Relaxed structures: amorphous Y64Zr26Nb10 oxide

A learned potential made each cell by melting and quenching, and DFT then relaxed it at 0 K.

A cell of the glass, with its volume free (Nb4O64Y24Zr9), relaxed in r2SCAN+rVV10:
101
Lattice="11.1327 0 0 0 11.1327 0 0 0 11.1327" pbc="T T T"
O 8.235 4.148 0.246
Y 0.952 7.137 0.237
O 5.173 5.911 0.252
Y 9.098 1.295 0.451
Zr 6.084 0.14 0.771
O 2.221 0.559 0.789
Y 8.544 8.838 0.925
Y 3.367 2.377 1.232
O 2.404 8.546 1.184
Y 6.129 4.178 1.403
O 10.633 8.269 1.357
Y 10.588 4.025 1.503
Y 4.453 7.731 1.621
O 7.841 10.836 1.75
O 4.675 10.05 1.75
O 5.7 1.835 1.852
Y 0.845 10.072 1.87
O 10.431 0.343 1.995
O 0.696 5.893 2.064
O 1.235 3.126 2.431
O 9.088 2.513 2.485
O 4.068 4.127 2.466
O 8.464 7.725 2.829
O 5.88 6.633 3.091
O 9.431 5.271 3.221
Zr 10.526 7.123 3.213
O 3.45 1.485 3.288
O 3.194 6.894 3.382
Y 2.134 4.88 3.518
Y 8.9 0.368 3.567
O 6.86 4.17 3.561
O 2.194 10.426 3.646
Zr 4.228 10.774 3.645
O 0.024 8.926 3.866
Y 1.347 1.536 4.022
Y 4.91 2.921 4.234
Zr 8.731 3.586 4.231
Zr 7.679 6.407 4.177
O 4.746 8.838 4.203
O 5.664 0.661 4.689
O 0.792 6.409 4.737
Nb 4.636 6.783 4.672
Y 2.014 8.501 4.776
O 10.555 0.24 5.02
O 2.619 3.265 4.954
O 8.479 1.845 5.127
O 9.408 7.248 5.201
O 4.565 5.017 5.285
O 10.605 3.501 5.364
O 7.798 10.233 5.465
O 8.172 4.97 5.739
O 6.348 7.063 5.673
Y 9.895 9.347 5.793
O 3.615 10.392 5.974
O 3.555 7.504 6.144
O 1.554 1.173 6.215
Zr 7.011 1.085 6.288
Y 10.479 5.503 6.279
Y 5.797 9.322 6.255
O 6.021 2.83 6.419
Y 10.378 1.655 6.747
O 1.097 9.242 6.664
Y 2.47 3.135 7.071
Y 6.041 4.961 7.053
Nb 2.309 10.809 7.213
O 1.401 5.278 7.56
O 5.923 0.096 7.699
O 8.53 0.983 7.695
O 9.458 9.256 7.943
O 6.612 8.622 8.07
O 0.586 2.79 8.244
O 4.314 3.717 8.241
Y 2.576 7.304 8.162
O 0.366 0.065 8.301
O 2.995 1.171 8.364
O 9.858 4.965 8.459
O 4.554 6.278 8.532
O 2.83 9.605 8.697
Y 7.666 10.368 8.936
O 7.109 5.286 8.972
Y 5.137 1.755 9.062
O 0.473 7.837 9.205
Nb 10.878 9.583 9.151
Zr 0.656 4.504 9.343
Y 6.106 7.447 9.746
Y 1.196 1.379 10.016
Zr 3.996 4.836 9.965
Nb 8.69 5.339 9.999
O 2.226 5.929 10.009
O 7.147 1.04 10.37
O 2.265 3.393 10.373
O 9.52 10.261 10.396
O 4.487 0.349 10.57
O 8.32 7.062 10.61
O 4.247 8.31 10.576
O 1.004 10.062 10.619
O 4.948 3.243 10.836
O 10.652 5.401 10.837
Zr 3.153 9.948 10.781
O 10.695 2.561 10.859
O 6.76 9.376 10.876

A cell of the glass, with its volume free (Nb3O62Y23Zr10), relaxed in r2SCAN+rVV10:
98
Lattice="10.9616 0 0 0 10.9616 0 0 0 10.9616" pbc="T T T"
O 0.201 10.709 0.246
O 3.28 6.372 0.292
O 9.033 4.68 0.381
Zr 6.766 8.683 0.414
Nb 2.793 4.669 0.791
Y 4.965 0.561 0.929
Zr 7.69 3.221 1.02
Zr 1.671 0.955 1.051
Y 9.23 0.225 1.372
O 0.906 4.799 1.425
O 7.657 7.064 1.381
O 5.144 8.166 1.423
O 6.916 10.459 1.522
O 0.432 8.025 1.588
Y 2.911 8.301 1.595
Y 9.829 6.37 1.772
O 2.38 2.781 1.929
O 3.116 10.706 1.922
O 4.296 4.53 2.012
O 0.084 1.552 2.307
O 8.123 1.824 2.463
Y 5.771 6.189 2.479
O 7.033 4.107 2.764
O 9.776 4.235 2.938
Zr 0.553 3.286 3.143
O 3.345 6.733 3.139
O 5.049 1.044 3.181
O 9.237 10.228 3.286
Y 3.994 2.938 3.466
O 2.185 9.169 3.592
O 9.657 7.265 3.705
Y 10.953 8.983 3.72
Y 6.925 10.688 3.662
Zr 8.383 3.116 4.065
Zr 3.544 10.67 4.251
O 2.447 1.41 4.395
O 4.723 8.85 4.418
O 6.642 6.344 4.492
O 2.076 4.119 4.578
Zr 3.079 7.673 4.811
O 7.734 1.232 5.036
O 10.377 2.725 5.012
O 7.51 9.205 5.144
Zr 8.316 7.25 5.201
O 4.786 3.654 5.428
O 1.116 7.707 5.566
O 5.123 0.114 5.662
O 0.06 10.626 5.655
O 7.399 3.606 5.799
O 9.224 5.509 5.952
O 4.029 6.165 5.96
Y 1.1 1.609 6.128
O 2.782 9.752 6.089
Nb 3.045 4.454 6.159
Y 8.87 10.709 6.189
Y 5.98 1.919 6.303
Y 6.144 5.374 6.473
Y 5.661 8.996 6.51
O 9.699 8.276 6.568
O 2.887 2.724 6.951
Y 10.915 6.367 7.001
O 7.12 7.262 7.032
Zr 0.962 9.365 6.994
Y 9.16 3.559 7.221
O 1.863 5.325 7.299
O 7.184 10.172 7.697
O 8.706 1.412 7.817
O 0.202 2.75 8.042
O 1.659 0.277 8.093
O 4.207 8.273 8.072
O 4.521 4.787 8.258
O 1.103 7.764 8.378
O 10.354 9.857 8.443
O 5.562 2.081 8.472
O 7.181 4.419 8.467
Y 8.448 8.57 8.503
O 9.717 5.148 8.664
Y 3.019 6.688 8.964
Y 2.5 2.517 9.085
Y 3.55 10.086 9.108
Y 10.521 0.912 9.231
Y 7.239 0.654 9.442
Nb 5.557 3.726 9.499
O 6.919 7.47 9.707
O 1.924 4.67 9.889
Zr 8.042 5.815 9.918
Y 10.848 4.072 10.234
O 5.519 10.225 10.184
O 9.597 7.189 10.258
Y 0.26 8.661 10.375
O 2.493 8.777 10.394
O 8.408 9.922 10.398
O 3.204 0.902 10.494
O 0.909 2.193 10.539
O 3.971 3.504 10.567
O 8.949 1.918 10.689
O 6.456 4.753 10.915
O 6.264 2.168 10.959

A cell of the glass, with its volume free (Nb4O66Y24Zr10), relaxed in r2SCAN+rVV10:
104
Lattice="11.2206 0 0 0 11.2206 0 0 0 11.2206" pbc="T T T"
Y 9.079 10.429 0.331
O 5.592 2.231 0.415
Zr 2.017 4.009 0.443
O 3.629 5.157 0.467
Y 8.092 5.437 0.735
Zr 10.007 2.384 0.77
Zr 6.476 8.54 0.828
Y 0.233 7.199 1.159
O 2.241 8.451 1.25
O 6.109 4.727 1.369
O 4.763 7.521 1.51
O 3.13 2.73 1.656
O 10.068 0.582 1.769
O 5.04 10.267 1.833
O 1.758 0.121 1.945
O 0.548 2.764 1.912
O 1.274 5.399 1.93
O 7.902 9.495 2.048
O 9.084 3.614 2.089
O 9.791 6.346 2.325
O 7.308 7.049 2.267
Y 5.336 2.882 2.47
Zr 3.757 8.966 2.586
Nb 2.012 1.723 2.829
O 10.877 8.688 2.939
O 6.865 1.434 3.111
Y 5.542 6.101 3.137
Y 10.844 4.592 3.167
Zr 8.898 8.003 3.257
O 3.755 1.46 3.734
Y 6.618 10.639 3.67
O 4.045 4.396 3.825
Y 10.604 10.964 3.797
O 5.439 8.533 3.908
O 3.17 6.974 3.981
O 6.549 4.321 4.066
Y 8.148 2.799 4.282
O 1.437 3.528 4.268
O 2.992 9.638 4.382
O 8.632 9.933 4.391
Y 1.208 8.107 4.513
O 1.331 0.948 4.6
Nb 2.489 5.126 4.596
O 9.823 1.471 4.744
O 0.684 6.03 4.895
O 9.047 7.389 5.149
O 9.851 4.161 5.152
Zr 3.27 0.384 5.42
O 0.215 9.604 5.524
O 5.178 10.905 5.55
Zr 4.405 8.199 5.656
O 6.703 2.356 5.902
Y 0.02 2.543 5.894
Y 5.372 4.101 5.872
O 5.278 6.41 5.855
O 2.993 4.906 6.337
Y 9.941 5.896 6.464
Y 8.987 9.321 6.452
O 2.489 8.045 6.633
O 3.932 1.817 6.78
Zr 5.987 0.98 7.11
O 7.18 4.836 7.145
O 7.478 10.884 7.143
O 10.362 10.91 7.122
O 2.524 10.761 7.233
O 5.291 8.647 7.403
Zr 0.759 9.656 7.518
O 10.858 7.914 7.629
O 0.386 4.902 7.839
O 0.585 1.967 7.888
O 7.915 7.938 7.916
O 9.194 2.637 7.965
Y 2.146 6.286 8.051
Y 6.158 6.605 8.078
O 9.29 5.497 8.551
Zr 10.166 0.866 8.683
Y 2.5 1.473 8.709
O 6.338 2.689 8.682
Nb 7.842 3.825 8.661
Y 3.774 9.549 8.703
O 5.292 0.037 8.842
Y 6.955 9.7 8.946
O 4.13 6.116 8.967
O 9.115 10.023 9.281
O 0.621 10.968 9.265
Y 9.549 7.801 9.49
O 2.065 8.423 9.457
Nb 10.81 4.754 9.62
O 6.85 5.155 9.809
O 3.052 3.07 10.05
O 1.341 5.634 10.198
O 5.111 8.62 10.285
O 3.097 11.107 10.282
O 9.367 1.142 10.532
O 9.028 3.813 10.455
Y 5.08 3.999 10.523
O 0.253 3.201 10.614
O 7.779 7.674 10.845
O 10.194 6.121 10.864
Y 3.473 7.124 10.916
Y 5.09 0.308 11.121
O 6.94 10.389 11.051
O 10.715 8.925 11.212
Y 1.379 10.127 11.172

A cell of the glass, with its volume free (Nb4O64Y24Zr9), relaxed in r2SCAN+rVV10:
101
Lattice="11.1824 0 0 0 11.1824 0 0 0 11.1824" pbc="T T T"
O 9.449 6.235 0.047
O 8.909 10.64 0.054
O 6.137 10.083 0.263
O 7.465 1.526 0.458
O 5.165 6.463 0.584
O 10.722 8.273 0.715
Y 10.934 10.443 0.748
O 7.372 7.929 0.787
Y 2.762 2.26 1.004
O 4.438 3.585 1.03
O 7.228 4.537 1.125
O 3.764 0.304 1.239
Zr 5.28 8.318 1.37
O 0.792 3.542 1.542
Y 9.48 4.44 1.507
O 2.742 5.672 1.729
O 1.065 0.776 1.769
Y 7.509 11.138 1.861
Y 1.313 7.466 1.96
Y 9.028 7.878 2.136
Y 5.363 5.003 2.372
O 3.399 8.47 2.391
O 10.596 6.313 2.566
O 9.355 10.114 2.61
O 9.409 2.443 2.814
O 0.774 9.458 2.875
Y 2.642 10.516 2.928
Zr 0.211 2.123 3.041
O 6.183 9.715 3.071
O 5.643 6.987 3.242
Zr 2.038 4.626 3.252
O 6.9 1.511 3.407
O 2.605 2.531 3.393
O 8.597 4.843 3.709
Nb 7.863 2.941 4.07
O 3.812 4.903 4.176
O 1.615 6.451 4.182
O 8.187 8.001 4.247
O 0.327 3.856 4.26
O 6.224 3.984 4.281
Y 3.722 7.401 4.346
Y 10.393 10.179 4.57
O 0.207 1.026 4.738
Y 10.501 5.987 4.747
O 3.34 9.636 4.743
Nb 6.857 9.475 4.831
Y 7.07 6.168 4.986
Y 4.2 2.918 5.189
O 8.276 10.577 5.383
O 10.708 8.18 5.607
O 8.164 2.54 5.841
O 6.071 8.072 5.873
O 5.724 10.661 5.956
Y 0.629 2.767 6.276
O 3.171 0.964 6.435
O 8.833 5.647 6.352
O 3.423 7.522 6.473
O 0.228 5.073 6.619
Zr 3.612 10.223 6.58
O 2.715 3.718 6.66
O 5.709 5.659 6.689
Y 7.163 0.848 7.015
O 5.389 2.417 6.995
Y 2.229 5.87 7.14
O 10.604 10.683 7.255
O 1.749 9.654 7.442
Zr 10.94 8.71 7.473
Zr 5.18 7.355 7.729
Y 6.633 4.047 7.802
O 10.09 3.125 7.887
Nb 9.806 4.94 7.888
O 1.215 1.98 8.228
O 0.886 7.262 8.334
O 4.491 9.333 8.266
Y 3.451 2.186 8.367
Zr 0.811 0.04 8.678
O 7.942 10.983 8.727
O 8.263 5.107 8.915
O 3.586 6.514 8.851
O 7.419 2.341 8.968
O 9.598 7.996 8.979
O 6.594 7.594 9.114
Y 2.545 8.525 9.338
O 11.002 5.27 9.41
O 2.729 11.161 9.439
O 5.55 4.628 9.609
O 0.5 9.455 9.847
Y 7.769 9.258 9.943
O 4.786 1.521 9.992
Y 0.293 3.148 9.999
Zr 8.738 1.303 10.134
O 10.9 0.916 10.19
O 2.492 3.415 10.207
Nb 10.865 7.165 10.253
Y 7.164 6.074 10.64
Zr 4.413 10.838 10.656
Y 3.488 5.374 10.772
Y 6.124 2.967 10.924
O 9.557 3.081 10.944
O 1.511 6.922 10.871
O 3.843 8.885 11.07

A cell of the glass, with its volume free (Nb3O62Y23Zr10), relaxed in r2SCAN+rVV10:
98
Lattice="10.9144 0 0 0 10.9144 0 0 0 10.9144" pbc="T T T"
Y 3.366 1.722 0.102
O 3.313 5.943 0.073
O 5.398 0.742 0.222
O 0.009 5.294 0.166
O 9.045 8.114 0.153
O 2.787 10.418 0.417
O 10.186 10.723 0.515
O 6.754 5.697 0.647
O 4.771 3.699 0.747
O 7.576 2.84 0.819
O 1.918 3.504 0.761
O 5.279 8.752 0.813
Y 3.098 8.12 0.94
O 10.358 2.469 1.414
Y 8.542 0.977 1.771
Zr 3.295 4.766 1.775
Y 6.851 7.577 1.905
Nb 0.02 4.25 1.976
O 9.216 5.092 2.022
Y 10.051 8.928 1.953
O 7.486 10.037 2.066
O 1.156 8.361 2.181
Y 5.159 10.665 2.209
Y 6.423 3.973 2.28
O 3.36 1.349 2.417
O 1.476 5.292 2.665
O 3.745 6.574 2.744
O 3.48 9.371 2.853
Y 1.71 10.703 3.015
O 10.395 10.775 3.144
O 5.91 1.763 3.311
O 8.697 7.84 3.292
O 4.366 3.971 3.386
O 6.664 5.941 3.404
O 10.553 4.011 3.872
Y 1.766 7.204 3.873
O 5.781 8.789 3.899
O 8.329 1.065 4.048
Y 8.866 5.748 4.212
Zr 3.549 2.205 4.341
O 7.621 3.689 4.258
Y 7.74 9.685 4.31
O 1.591 1.695 4.384
Y 10.319 1.861 4.599
Y 4.877 5.811 4.629
O 4.138 0.252 4.844
Zr 3.99 9.155 4.846
O 1.792 9.299 4.846
Nb 6.9 2.112 4.936
O 0.129 6.767 5.209
O 3.008 4.282 5.588
O 3.411 7.239 5.586
O 6.615 0.211 5.761
O 5.22 2.604 5.946
O 10.346 0.289 6.129
O 8.602 8.956 6.138
Y 0.924 4.923 6.295
Y 10.911 9.016 6.306
O 8.657 5.467 6.388
O 5.901 6.617 6.44
O 8.008 2.35 6.636
O 10.535 3.178 6.603
O 3.094 1.593 6.736
O 4.689 9.325 6.871
Zr 4.799 0.462 6.995
Y 8.289 0.145 7.233
Y 0.962 1.368 7.42
Zr 3.758 3.483 7.368
Zr 4.375 7.303 7.591
Y 7.774 7.339 7.601
Zr 8.833 3.943 7.651
O 1.445 10.052 7.749
O 1.865 3.443 8.016
O 3.81 5.411 8.234
O 0.908 6.012 8.184
O 6.321 0.827 8.34
O 9.926 8.601 8.351
O 10.039 0.448 8.728
O 7.478 9.43 8.755
O 3.868 0.053 8.886
O 8.838 5.867 8.939
O 5.873 7.249 8.973
O 7.136 3.835 9.126
O 4.54 2.902 9.209
O 3.55 8.454 9.293
O 9.891 3.249 9.403
Nb 2.241 9.923 9.453
Y 10.62 7.033 9.64
O 1.475 1.165 9.723
Y 1.826 4.756 9.721
Y 5.505 9.62 9.727
Zr 9.118 9.763 9.865
Zr 6.537 2.018 9.998
Y 5.33 5.184 9.966
Zr 10.518 1.578 10.343
O 1.194 8.563 10.295
O 8.144 0.759 10.372
Y 8.61 4.703 10.784

A cell of the glass, with its volume free (Nb4O66Y24Zr10), relaxed in r2SCAN+rVV10:
104
Lattice="11.2052 0 0 0 11.2052 0 0 0 11.2052" pbc="T T T"
O 0.595 1.04 0.151
O 11.113 6.896 0.244
O 9.807 9.354 0.239
Y 5.782 0.23 0.663
Y 5.946 3.716 0.748
Y 9.624 0.344 0.832
O 10.324 4.208 0.752
Y 2.267 2.334 0.919
Zr 7.861 8.628 0.992
O 4.429 2.231 1.179
Zr 0.956 5.416 1.2
Zr 4.043 7.268 1.343
O 5.111 5.643 1.422
Y 0.608 8.757 1.51
O 8.354 1.942 1.891
O 8.879 7.133 1.912
O 6.003 8.097 1.905
O 2.036 7.008 2.132
O 2.817 9.535 2.179
O 7.524 10.416 2.212
O 2.141 4.024 2.266
O 10.963 10.631 2.345
Y 9.206 3.886 2.623
O 4.951 0.209 2.806
O 2.552 1.399 3.04
O 6.071 3.612 2.972
O 11.041 5.53 3.043
Zr 4.475 2.399 3.356
Y 6.055 5.932 3.517
Nb 2.996 10.789 3.498
O 4.108 7.146 3.707
Y 5.989 9.394 3.655
Y 7.477 1.033 3.793
Zr 9.721 6.976 3.796
O 0.353 8.234 3.81
O 10.584 2.946 3.907
O 8.244 5.494 3.955
O 9.071 8.946 4.146
Y 1.391 3.764 4.259
Zr 2.093 7.157 4.282
Zr 10.583 10.272 4.278
O 9.479 0.729 4.63
O 1.49 10.597 4.647
O 3.562 3.448 4.766
O 5.522 1.65 4.94
O 6.617 7.733 4.926
O 4.12 10.087 4.864
O 8.025 2.963 4.994
O 7.005 10.576 5.232
O 1.429 5.644 5.383
Nb 9.705 2.515 5.612
O 5.708 5.364 5.644
O 0.834 2.307 5.942
O 9.576 6.948 5.904
O 2.634 8.076 5.965
Y 8.121 8.816 6.219
Y 5.292 3.36 6.311
Y 7.947 5.429 6.269
O 9.923 4.226 6.392
Y 4.9 7.399 6.403
O 10.573 10.177 6.375
Y 5.246 11.181 6.484
Y 1.694 9.868 6.757
O 2.937 0.613 7.207
Y 0.025 5.799 7.247
O 9.05 1.637 7.292
O 5.737 9.267 7.282
Nb 1.879 2.25 7.469
O 3.601 3.265 7.7
O 6.986 6.992 7.658
O 6.947 4.089 7.847
O 5.859 1.611 7.859
Zr 9.918 11.162 8.147
O 1.056 3.967 8.174
O 8.594 9.667 8.312
O 0.514 1.267 8.402
O 4.198 6.583 8.497
O 3.06 9.423 8.506
O 1.498 6.949 8.719
O 0.376 10.027 8.7
O 9.907 6.59 8.782
Zr 7.921 2.691 9.102
O 9.486 3.871 9.211
Y 6.659 8.875 9.2
Y 2.766 4.839 9.325
Y 6.182 5.694 9.263
Zr 4.616 2.032 9.398
Nb 3.002 7.919 9.607
O 2.538 2.129 9.684
Y 10.846 8.254 9.707
Y 1.998 11.089 9.845
O 9.304 1.166 9.882
Y 11.141 2.801 9.978
O 4.727 4.037 10.038
O 4.209 0.237 10.339
O 6.444 1.926 10.496
O 7.442 4.401 10.566
O 7.508 7.294 10.556
Y 9.24 5.673 10.657
O 4.597 8.236 10.69
O 1.734 8.984 10.775
O 1.481 4.074 10.944
O 7.105 10.089 10.864
O 2.836 6.381 11.033
